Relaxed surfaces of CuRhSb2Mg2 (I-42d)

Miller indices refer to the conventional cell with roughly a = 6.2 Å, c = 12.3 Å. A slab's termination, or an adsorbate's site, needn't be the most stable one. Unless it was free, the lattice is the bulk crystal's, which may come from another functional.

A (110) slab (6 Cu, 12 Mg, 6 Rh and 12 Sb atoms), relaxed in r2SCAN+rVV10:
36
Lattice="7.5517 0 0 -2.5064 7.1237 0 0 0 25.265" pbc="T T F"
Sb 2.504 6.206 7.109
Mg 2.514 0.813 7.17
Sb 0.06 2.605 7.18
Mg 4.997 4.513 7.233
Rh 7.473 0.043 7.343
Cu 2.422 3.616 7.29
Sb 3.792 2.651 9.32
Rh -1.224 3.569 9.28
Mg 6.276 0.896 9.412
Mg 1.264 4.488 9.407
Sb -1.242 6.254 9.367
Cu 1.297 7.112 9.358
Sb 0.011 2.679 11.536
Rh 2.56 3.548 11.531
Mg 5.062 4.44 11.493
Cu 0.019 0.005 11.577
Mg 2.548 0.887 11.56
Sb 2.55 6.228 11.563
Sb 3.803 2.666 13.702
Cu -1.234 3.567 13.688
Mg 1.295 4.449 13.705
Sb -1.242 6.241 13.729
Rh 1.307 7.11 13.734
Mg 6.315 0.878 13.772
Mg 2.517 0.926 15.858
Sb 0.011 2.692 15.898
Cu 2.55 3.55 15.907
Mg 5.023 4.458 15.853
Sb 2.539 6.213 15.945
Rh 0.029 0.007 15.985
Rh 6.22 3.605 17.922
Cu 3.675 0.054 17.975
Mg 6.251 0.951 18.032
Mg 1.26 4.374 18.095
Sb -1.193 6.167 18.085
Sb 3.757 2.644 18.156

A (112) slab (6 Cu, 12 Mg, 6 Rh and 12 Sb atoms), relaxed in r2SCAN+rVV10 with the first 12 atoms held:
36
Lattice="7.5517 0 0 0 8.7294 0 0 0 23.2517" pbc="T T F"
Sb 3.773 2.184 10.732
Sb 7.546 4.367 10.735
Sb 3.771 6.545 10.735
Sb 7.549 8.727 10.732
Rh 5.029 0 11.624
Rh 1.253 2.182 11.624
Cu 5.029 4.365 11.624
Cu 1.253 6.547 11.624
Mg 2.514 0.007 12.509
Mg 6.29 2.176 12.509
Mg 2.507 4.358 12.52
Mg 6.282 6.554 12.52
Sb 6.288 2.209 7.212
Sb 2.512 8.703 7.212
Sb 2.474 4.401 7.342
Sb 6.25 6.511 7.342
Cu 7.527 0.018 7.918
Cu 3.751 2.164 7.918
Rh 7.535 4.385 8.102
Rh 3.759 6.527 8.102
Mg 5.022 0.055 8.933
Mg 1.247 2.127 8.933
Mg 4.999 4.279 8.937
Mg 1.223 6.633 8.937
Sb 5.02 0.014 14.354
Sb 1.245 2.168 14.354
Sb 5.062 4.337 14.368
Sb 1.286 6.575 14.368
Cu 2.513 0.019 15.139
Cu 6.289 2.164 15.139
Rh 2.526 4.358 15.061
Rh 6.302 6.553 15.061
Mg 0.031 4.389 15.882
Mg 3.806 6.523 15.882
Mg 3.753 2.2 15.957
Mg 7.528 8.711 15.957

A (102) slab (10 Cu, 20 Mg, 10 Rh and 20 Sb atoms), relaxed in r2SCAN+rVV10:
60
Lattice="6.1726 0 0 0 17.4446 0 0 0 23.0755" pbc="T T F"
Sb 4.656 15.255 7.049
Sb 4.641 2.228 7.119
Sb 4.631 6.523 7.148
Cu 6.015 0.029 7.238
Mg 1.54 2.251 7.189
Mg 1.6 6.521 7.191
Sb 4.712 10.822 7.189
Mg 1.461 15.279 7.243
Rh 6.1 4.401 7.324
Mg 1.508 10.822 7.272
Cu 6.021 13.063 7.273
Rh 6.092 8.643 7.376
Sb 1.562 0.022 9.291
Cu 3.112 2.198 9.334
Rh 3.14 10.884 9.341
Sb 1.573 13.066 9.311
Rh 3.113 15.263 9.281
Mg 4.601 0.011 9.358
Mg 4.66 4.349 9.42
Sb 1.534 4.374 9.37
Cu 3.124 6.513 9.401
Sb 1.569 8.676 9.391
Mg 4.624 8.683 9.446
Mg 4.601 13.089 9.386
Rh 0.037 0.006 11.482
Mg 1.57 2.174 11.538
Sb 4.651 2.174 11.538
Mg 1.606 10.896 11.538
Sb 4.671 10.896 11.538
Cu 0.048 13.09 11.491
Mg 1.58 15.293 11.456
Sb 4.655 15.27 11.487
Rh 0.037 4.341 11.593
Mg 1.58 6.499 11.62
Sb 4.655 6.522 11.588
Cu 0.048 8.702 11.584
Mg 4.624 13.108 13.629
Cu 3.112 2.149 13.741
Mg 4.601 4.336 13.718
Mg 4.601 8.703 13.689
Rh 3.14 10.908 13.734
Sb 1.569 13.115 13.685
Cu 3.124 15.278 13.674
Sb 1.534 17.418 13.705
Mg 4.66 17.443 13.656
Sb 1.562 4.325 13.784
Rh 3.113 6.528 13.794
Sb 1.573 8.726 13.765
Rh 6.092 13.149 15.7
Cu 6.015 4.318 15.838
Mg 1.461 6.513 15.833
Cu 6.021 8.728 15.802
Mg 1.508 10.97 15.803
Rh 6.1 17.391 15.751
Mg 1.54 2.096 15.887
Sb 4.712 10.969 15.886
Mg 1.6 15.271 15.884
Sb 4.631 15.268 15.927
Sb 4.641 2.119 15.957
Sb 4.656 6.536 16.027

A (101) slab (8 Cu, 16 Mg, 8 Rh and 16 Sb atoms), relaxed in r2SCAN+rVV10:
48
Lattice="6.1726 0 0 0 13.7845 0 0 0 25.3783" pbc="T T F"
Sb 4.519 11.465 7.077
Mg 1.252 11.793 7.349
Cu 6.015 9.632 8.03
Cu 3.231 2.502 8.188
Mg 4.886 0.333 8.437
Sb 1.594 0.681 8.511
Sb 4.628 7.549 8.56
Mg 1.533 7.584 8.628
Rh 3.077 12.379 9.16
Rh 6.104 5.613 9.419
Mg 1.524 3.506 9.905
Sb 4.708 3.485 9.904
Sb 1.54 10.303 9.961
Mg 4.567 10.354 9.999
Rh 0.023 1.376 10.567
Rh 3.108 8.252 10.652
Mg 1.566 13.091 11.246
Sb 1.562 6.194 11.332
Sb 4.636 13.092 11.297
Mg 4.628 6.247 11.388
Cu 3.128 4.104 11.957
Cu 0.009 11.033 12.025
Sb 1.562 2.051 12.629
Mg 4.669 2.049 12.65
Mg 1.583 8.963 12.728
Sb 4.648 8.96 12.75
Cu 0.042 6.907 13.422
Cu 3.095 13.763 13.353
Mg 1.542 4.765 13.991
Sb 4.649 4.817 14.046
Sb 1.55 11.704 14.082
Mg 4.652 11.705 14.132
Rh 0.021 2.76 14.726
Rh 3.109 9.636 14.811
Mg 1.48 0.657 15.38
Sb 4.626 0.708 15.417
Sb 1.622 7.527 15.474
Mg 4.611 7.505 15.473
Rh 3.017 5.398 15.959
Rh 6.163 12.417 16.219
Mg 4.619 3.428 16.75
Sb 1.542 3.463 16.818
Sb 4.68 10.33 16.867
Mg 1.799 10.678 16.942
Cu 0.145 8.509 17.19
Cu 2.929 1.38 17.349
Mg 4.338 13.003 18.029
Sb 1.433 13.331 18.302

A (001) slab (4 Cu, 8 Mg, 4 Rh and 8 Sb atoms), relaxed in r2SCAN+rVV10 with the first 10 atoms held:
24
Lattice="6.1726 0 0 0 6.1726 0 0 0 26.6652" pbc="T T F"
Mg 1.543 1.534 11.792
Sb 4.629 1.546 11.792
Sb 1.543 4.626 11.792
Mg 4.629 4.639 11.792
Rh 0 0 13.333
Cu 3.086 3.086 13.333
Sb 1.546 1.543 14.873
Mg 4.639 1.543 14.873
Mg 1.534 4.629 14.873
Sb 4.626 4.629 14.873
Cu 0 0 7.654
Sb 1.537 1.605 8.696
Sb 4.636 4.568 8.696
Mg 4.5 1.689 8.771
Mg 1.672 4.483 8.771
Rh 3.086 0 10.202
Cu 0 3.086 10.286
Cu 3.086 0 16.389
Rh 0 3.086 16.445
Sb 4.61 1.553 17.938
Sb 1.562 4.619 17.938
Mg 1.513 1.502 17.952
Mg 4.66 4.67 17.952
Rh 3.086 3.086 19.256

A (111) slab (10 Cu, 20 Mg, 10 Rh and 20 Sb atoms), relaxed in r2SCAN+rVV10 with the first 20 atoms held:
60
Lattice="8.7294 0 0 -4.3647 13.0752 0 0 0 24.6341" pbc="T T F"
Rh 0 5.809 10.772
Cu 4.365 5.809 10.772
Sb 0.002 0.724 11.284
Sb 4.363 0.723 11.288
Mg -2.176 7.264 11.28
Mg 2.176 7.259 11.293
Cu 2.182 2.176 11.801
Rh 6.547 2.176 11.801
Mg -0.007 3.631 12.309
Mg 4.371 3.626 12.321
Sb -2.18 10.165 12.317
Sb 2.18 10.167 12.313
Cu 0 11.618 12.829
Rh 4.365 11.618 12.829
Sb -0.002 6.532 13.345
Sb 4.367 6.534 13.341
Mg -2.189 13.068 13.35
Mg 2.189 13.073 13.337
Cu -2.182 7.985 13.858
Rh 2.182 7.985 13.858
Sb -0.025 2.271 7.191
Sb 4.352 2.251 7.38
Cu 6.549 3.482 7.843
Rh 2.184 3.487 7.852
Mg 4.305 5.161 8.211
Sb 2.148 11.602 8.24
Mg 0.024 5.031 8.267
Sb -2.136 11.611 8.345
Cu 4.345 13.009 8.536
Rh 4.362 0.005 8.734
Mg 2.1 1.365 9.247
Sb 4.388 7.955 9.211
Mg 6.611 1.335 9.282
Sb -0.027 7.989 9.282
Cu 2.198 9.359 9.603
Rh -2.174 9.447 9.756
Mg 0.063 10.852 10.233
Mg 4.318 10.887 10.226
Sb 2.195 4.369 10.277
Sb 6.521 4.38 10.277
Mg -0.005 9.398 14.334
Mg 4.372 9.381 14.286
Sb 2.154 2.943 14.459
Sb 6.557 2.929 14.457
Rh 4.365 4.32 14.757
Cu -0.021 4.38 14.819
Mg 2.235 5.809 15.4
Mg 6.471 5.827 15.439
Sb 0.027 12.315 15.472
Sb 4.35 12.285 15.48
Rh 2.186 0.636 15.809
Cu 6.567 0.652 15.856
Mg 0.027 2.088 16.241
Mg 4.333 2.125 16.21
Sb -2.191 8.554 16.493
Sb 2.123 8.558 16.475
Cu 4.338 9.862 16.775
Rh -0.017 10.055 16.768
Mg -2.207 11.399 17.156
Mg 2.188 11.37 17.204

A (103) slab (12 Cu, 24 Mg, 12 Rh and 24 Sb atoms), relaxed in r2SCAN+rVV10 with the first 26 atoms held:
72
Lattice="11.5426 0 0 3.3009 11.8957 0 0 0 24.6003" pbc="T T F"
Cu 9.062 3.891 10.59
Cu 10.712 9.839 10.59
Mg 10.707 1.824 11.018
Sb 11.534 4.804 11.018
Mg 12.357 7.772 11.018
Sb 13.184 10.752 11.018
Cu 1.64 2.748 11.445
Cu 3.29 8.696 11.445
Mg 3.295 0.687 11.867
Sb 4.11 3.664 11.874
Mg 4.946 6.635 11.867
Sb 5.761 9.612 11.874
Rh 5.761 1.604 12.3
Rh 7.411 7.552 12.3
Sb 8.234 2.523 12.728
Mg 9.061 5.503 12.728
Sb 9.885 8.47 12.728
Mg 10.712 11.45 12.728
Rh 9.881 0.461 13.155
Rh 11.532 6.409 13.155
Sb 0.814 1.376 13.581
Mg 1.63 4.352 13.588
Sb 2.465 7.323 13.581
Mg 3.28 10.3 13.588
Cu 4.11 5.265 14.01
Cu 5.761 11.213 14.01
Cu 2.814 2.396 7.503
Sb 5.075 3.457 7.504
Sb 6.751 9.415 7.519
Mg 4.371 0.304 7.63
Mg 5.708 6.779 7.844
Cu 6.68 1.526 8.149
Cu 8.323 7.471 8.178
Sb 9.12 2.288 8.399
Sb 10.756 8.282 8.393
Mg 9.912 5.237 8.473
Mg 11.556 11.203 8.457
Rh 10.698 0.262 9.018
Rh 12.312 6.255 9.012
Mg 4.145 9.957 9.139
Sb 1.608 1.098 9.295
Mg 2.442 4.184 9.338
Sb 3.226 7.105 9.312
Rh 4.918 5.058 9.663
Rh 6.564 10.986 9.715
Sb 7.427 5.947 10.148
Sb 5.777 0.015 10.173
Mg 6.585 3.043 10.2
Mg 8.245 8.989 10.209
Sb 4.918 0.242 14.379
Mg 7.448 9.144 14.37
Mg 5.711 3.178 14.46
Sb 6.555 6.253 14.451
Cu 8.178 4.103 14.845
Cu 9.872 10.089 15.017
Sb 10.636 5.001 15.275
Sb 12.382 10.934 15.286
Mg 9.748 2.004 15.4
Mg 11.533 7.944 15.378
Rh 12.347 3.05 15.557
Rh 2.524 8.965 15.583
Cu 7.092 0.352 16.219
Mg 2.305 0.968 16.181
Sb 3.257 3.815 16.188
Mg 4.149 6.86 16.156
Sb 4.903 9.862 16.218
Rh 4.876 1.705 16.492
Rh 6.674 7.956 16.464
Mg 8.142 5.712 16.901
Sb 7.233 2.814 17.009
Sb 9.187 8.455 17.059
Mg 7.802 10.916 17.069

A (100) slab (8 Cu, 16 Mg, 8 Rh and 16 Sb atoms), relaxed in r2SCAN+rVV10:
48
Lattice="6.1726 0 0 0 12.3252 0 0 0 26.6852" pbc="T T F"
Rh 3.113 9.219 7.374
Cu 3.046 3.098 7.704
Sb 1.506 1.452 8.701
Sb 4.632 4.732 8.661
Sb 1.554 7.743 8.721
Mg 4.695 7.657 8.679
Sb 4.614 10.716 8.735
Mg 1.512 10.771 8.72
Mg 4.746 1.386 8.782
Mg 1.411 4.829 8.78
Rh 6.164 3.114 10.172
Rh 3.091 12.3 10.235
Cu 3.086 6.198 10.275
Cu 6.169 9.224 10.277
Mg 1.537 1.56 11.739
Mg 4.637 4.622 11.743
Sb 4.645 1.533 11.802
Sb 1.548 4.615 11.8
Mg 1.552 7.716 11.8
Sb 4.633 7.713 11.808
Sb 1.543 10.788 11.818
Mg 4.622 10.774 11.794
Cu 3.097 3.068 13.327
Rh 0.003 6.156 13.323
Cu 0.011 0.013 13.358
Rh 3.089 9.251 13.362
Sb 1.559 1.549 14.883
Mg 4.623 1.521 14.947
Mg 1.536 4.633 14.891
Sb 4.63 4.618 14.867
Sb 1.547 7.694 14.877
Mg 4.639 7.691 14.885
Mg 1.551 10.785 14.942
Sb 4.635 10.791 14.885
Rh 0.004 3.106 16.45
Cu 3.083 6.183 16.408
Cu 0 9.208 16.41
Rh 3.078 12.292 16.514
Mg 1.659 1.696 17.903
Mg 4.497 10.577 17.905
Sb 4.592 1.629 17.984
Mg 4.599 4.635 17.965
Sb 1.527 4.691 17.95
Mg 1.609 7.749 18.007
Sb 4.641 7.663 17.964
Sb 1.546 10.675 18.025
Cu 6.132 12.308 18.981
Rh 0.027 6.187 19.311

A (211) slab (16 Cu, 32 Mg, 16 Rh and 32 Sb atoms), relaxed in r2SCAN+rVV10 with the first 32 atoms held:
96
Lattice="11.5426 0 0 0.0214 15.1034 0 0 0 25.1205" pbc="T T F"
Rh 7.422 1.259 10.882
Rh 7.432 8.811 10.882
Mg 2.476 0.004 11.227
Sb 8.25 3.778 11.221
Mg 2.486 7.556 11.227
Sb 8.261 11.329 11.221
Rh 3.301 2.518 11.556
Rh 3.312 10.07 11.556
Mg 9.887 1.256 11.896
Sb 4.131 5.037 11.891
Mg 9.898 8.807 11.896
Sb 4.142 12.588 11.891
Cu 10.723 3.777 12.229
Cu 10.733 11.329 12.229
Mg 5.771 2.515 12.557
Sb 11.55 6.293 12.563
Mg 5.782 10.066 12.557
Sb 11.56 13.845 12.563
Cu 6.602 5.036 12.902
Cu 6.613 12.588 12.902
Sb 7.417 0.001 13.24
Mg 1.661 3.781 13.235
Sb 7.427 7.552 13.24
Mg 1.671 11.333 13.235
Rh 2.481 6.295 13.576
Rh 2.492 13.847 13.576
Sb 3.299 1.262 13.915
Mg 9.077 5.04 13.921
Sb 3.31 8.814 13.915
Mg 9.088 12.592 13.921
Rh 9.892 0.002 14.249
Rh 9.903 7.554 14.249
Sb 9.998 3.811 7.296
Mg 4.136 15.096 7.38
Cu 5.022 2.557 7.757
Sb 5.786 12.663 7.809
Sb 5.802 4.997 7.867
Mg 0.446 8.737 7.906
Mg 11.495 1.256 7.967
Rh 0.748 3.817 8.323
Mg 9.476 10.369 8.445
Rh 0.641 11.298 8.366
Mg 7.582 2.463 8.532
Sb 1.692 6.28 8.531
Sb 1.647 13.835 8.458
Rh 8.277 5.001 8.803
Rh 8.171 12.58 8.961
Cu 6.555 10.569 9.088
Mg 3.321 11.275 9.085
Mg 3.299 3.865 9.228
Sb 9.094 7.513 9.192
Sb 9.067 15.073 9.155
Cu 4.152 6.361 9.424
Cu 4.102 13.782 9.588
Sb 4.96 1.236 9.944
Mg 10.72 5.078 9.913
Sb 4.959 8.773 9.938
Mg 10.694 12.711 9.89
Cu 0.015 0.015 10.249
Cu 0.022 7.531 10.247
Mg 6.608 6.279 10.492
Mg 6.584 13.857 10.536
Sb 0.833 2.525 10.56
Sb 0.836 10.059 10.58
Sb 10.735 2.505 14.488
Mg 4.975 6.319 14.554
Sb 10.754 10.01 14.613
Mg 4.967 13.881 14.568
Cu 5.785 8.771 14.942
Cu 5.739 1.254 14.977
Mg 0.879 0.073 15.222
Sb 6.642 3.747 15.314
Mg 0.803 7.4 15.35
Sb 6.602 11.256 15.259
Cu 1.697 10.053 15.506
Cu 1.614 2.56 15.731
Sb 2.616 5.028 15.89
Sb 2.559 12.522 15.972
Mg 8.145 1.111 16.121
Rh 9.163 3.693 16.149
Mg 8.229 8.725 16.125
Rh 9.086 11.344 16.121
Cu 0.137 4.521 16.291
Sb 9.783 6.187 16.598
Sb 10.022 13.816 16.648
Mg 4.172 9.987 16.693
Mg 4.113 2.446 16.82
Rh 4.991 5.086 16.763
Rh 5.003 12.607 16.755
Mg 0.036 11.397 17.062
Sb 5.725 7.549 17.276
Sb 5.675 15.094 17.334
Cu 0.946 13.943 17.446
Mg 10.815 2.227 17.554
Mg 7.5 12.941 17.584
Sb 1.77 1.17 17.999

A (213) slab (10 Cu, 20 Mg, 10 Rh and 20 Sb atoms), relaxed in r2SCAN+rVV10 with the first 24 atoms held:
60
Lattice="7.5517 0 0 2.5227 13.5699 0 0 0 25.5112" pbc="T T F"
Sb 3.771 5.614 10.609
Mg 5.037 12.409 10.605
Cu 5.029 3.277 10.894
Mg 6.29 0.932 11.174
Sb 7.549 7.721 11.179
Cu 1.253 5.383 11.467
Mg 2.507 3.035 11.757
Sb 3.773 9.83 11.753
Rh 5.029 7.488 12.04
Mg 6.282 5.154 12.333
Sb 7.546 11.935 12.329
Rh 8.805 9.594 12.613
Sb 1.248 0.467 12.9
Mg 2.514 7.262 12.896
Cu 5.029 11.7 13.186
Sb 5.026 2.574 13.47
Mg 6.29 9.356 13.465
Cu 6.282 0.236 13.759
Sb 1.25 4.684 14.044
Mg 2.507 11.459 14.048
Rh 2.506 2.342 14.331
Mg 3.76 0.007 14.625
Sb 5.024 6.789 14.62
Rh 6.282 4.448 14.904
Sb 6.254 6.409 7.228
Rh 7.233 4.053 7.666
Sb 2.496 8.584 7.816
Mg 1.795 2.663 7.862
Mg 6.468 1.479 8.004
Rh 3.836 6.386 8.128
Mg 4.733 3.956 8.272
Sb 6.305 10.739 8.414
Cu 7.539 8.397 8.509
Mg 1.252 5.979 8.741
Sb 2.58 12.703 8.993
Cu 3.803 10.464 9.101
Sb 3.795 1.389 9.459
Mg 5.063 8.198 9.471
Rh 7.593 12.64 9.698
Mg 8.801 10.235 10.016
Sb 7.496 3.548 10.142
Rh 1.212 1.192 10.212
Mg 7.56 2.148 15.129
Sb 8.828 8.84 15.213
Cu 2.501 6.531 15.498
Mg 3.75 4.257 15.72
Sb 5.071 10.915 15.847
Cu 6.313 8.592 15.955
Sb 8.813 13.16 16.433
Rh 2.539 10.801 16.486
Mg 7.605 6.166 16.55
Sb 2.599 1.682 16.983
Mg 3.7 8.385 17.004
Rh 6.298 12.862 17.048
Mg 7.613 10.567 17.289
Sb 6.21 3.701 17.459
Cu 7.596 1.57 17.597
Mg 3.793 12.744 17.773
Sb 2.552 5.95 18.059
Cu 3.739 3.698 18.165
